Relaxed point defects in Sc6Zr2C7 (Fm-3m)

Each is one defect in a periodic cell, named by the atoms that it adds and removes. Nearby atoms may have rearranged, and its site needn't be the most stable one. Unless it was free, the lattice is the bulk crystal's, which may come from another functional.

One interstitial He atom (C28HeSc24Zr8, net moment 1.6 μB), relaxed in r2SCAN with the lattice free:
61
Lattice="0 9.4142 0 -9.4139 0 0 0 0 9.4142" pbc="T T T"
Sc -0.01 2.173 0.003
C -7.077 2.348 0.003
C -2.356 2.348 0.003
Sc -4.717 2.461 0.003
Sc -6.891 4.698 0.003
C -4.717 4.698 0.003
Sc -2.542 4.698 0.003
He -0.01 4.697 0.004
Sc -4.717 6.934 0.003
C -7.077 7.048 0.003
C -2.355 7.048 0.003
Sc -0.01 7.223 0.003
Sc -7.177 9.405 0.003
Sc -2.256 9.405 0.003
C -0.01 9.405 0.003
Sc -4.717 4.698 2.24
Sc -0.01 9.405 2.208
Zr -7.08 2.346 2.355
C -4.716 2.344 2.357
Zr -2.355 2.346 2.355
C -0.009 2.346 2.355
C -7.077 4.698 2.353
C -2.356 4.698 2.353
Zr -7.08 7.049 2.355
Zr -2.355 7.049 2.355
C -4.716 7.052 2.357
C -0.009 7.051 2.356
C -7.077 9.405 2.361
C -2.355 9.405 2.361
Sc -0.01 4.698 2.529
Sc -4.717 9.405 2.477
Sc -4.717 2.224 4.711
C -7.077 2.34 4.71
C -2.355 2.34 4.71
Sc -0.01 2.493 4.711
Sc -7.177 4.698 4.71
Sc -2.256 4.698 4.71
C -0.01 4.698 4.71
Sc -0.01 6.903 4.71
C -7.077 7.056 4.71
C -2.355 7.056 4.71
Sc -4.717 7.172 4.71
Sc -6.91 9.405 4.71
C -4.717 9.405 4.71
Sc -2.524 9.405 4.711
Sc -0.01 4.698 6.892
Sc -4.717 9.405 6.944
Zr -7.08 2.346 7.066
C -4.716 2.344 7.063
Zr -2.355 2.346 7.066
C -0.009 2.345 7.064
C -7.077 4.698 7.067
C -2.355 4.698 7.067
Zr -7.08 7.049 7.066
Zr -2.355 7.049 7.066
C -4.716 7.052 7.064
C -0.009 7.05 7.065
C -7.077 9.405 7.06
C -2.355 9.405 7.059
Sc -4.717 4.698 7.181
Sc -0.01 9.405 7.213
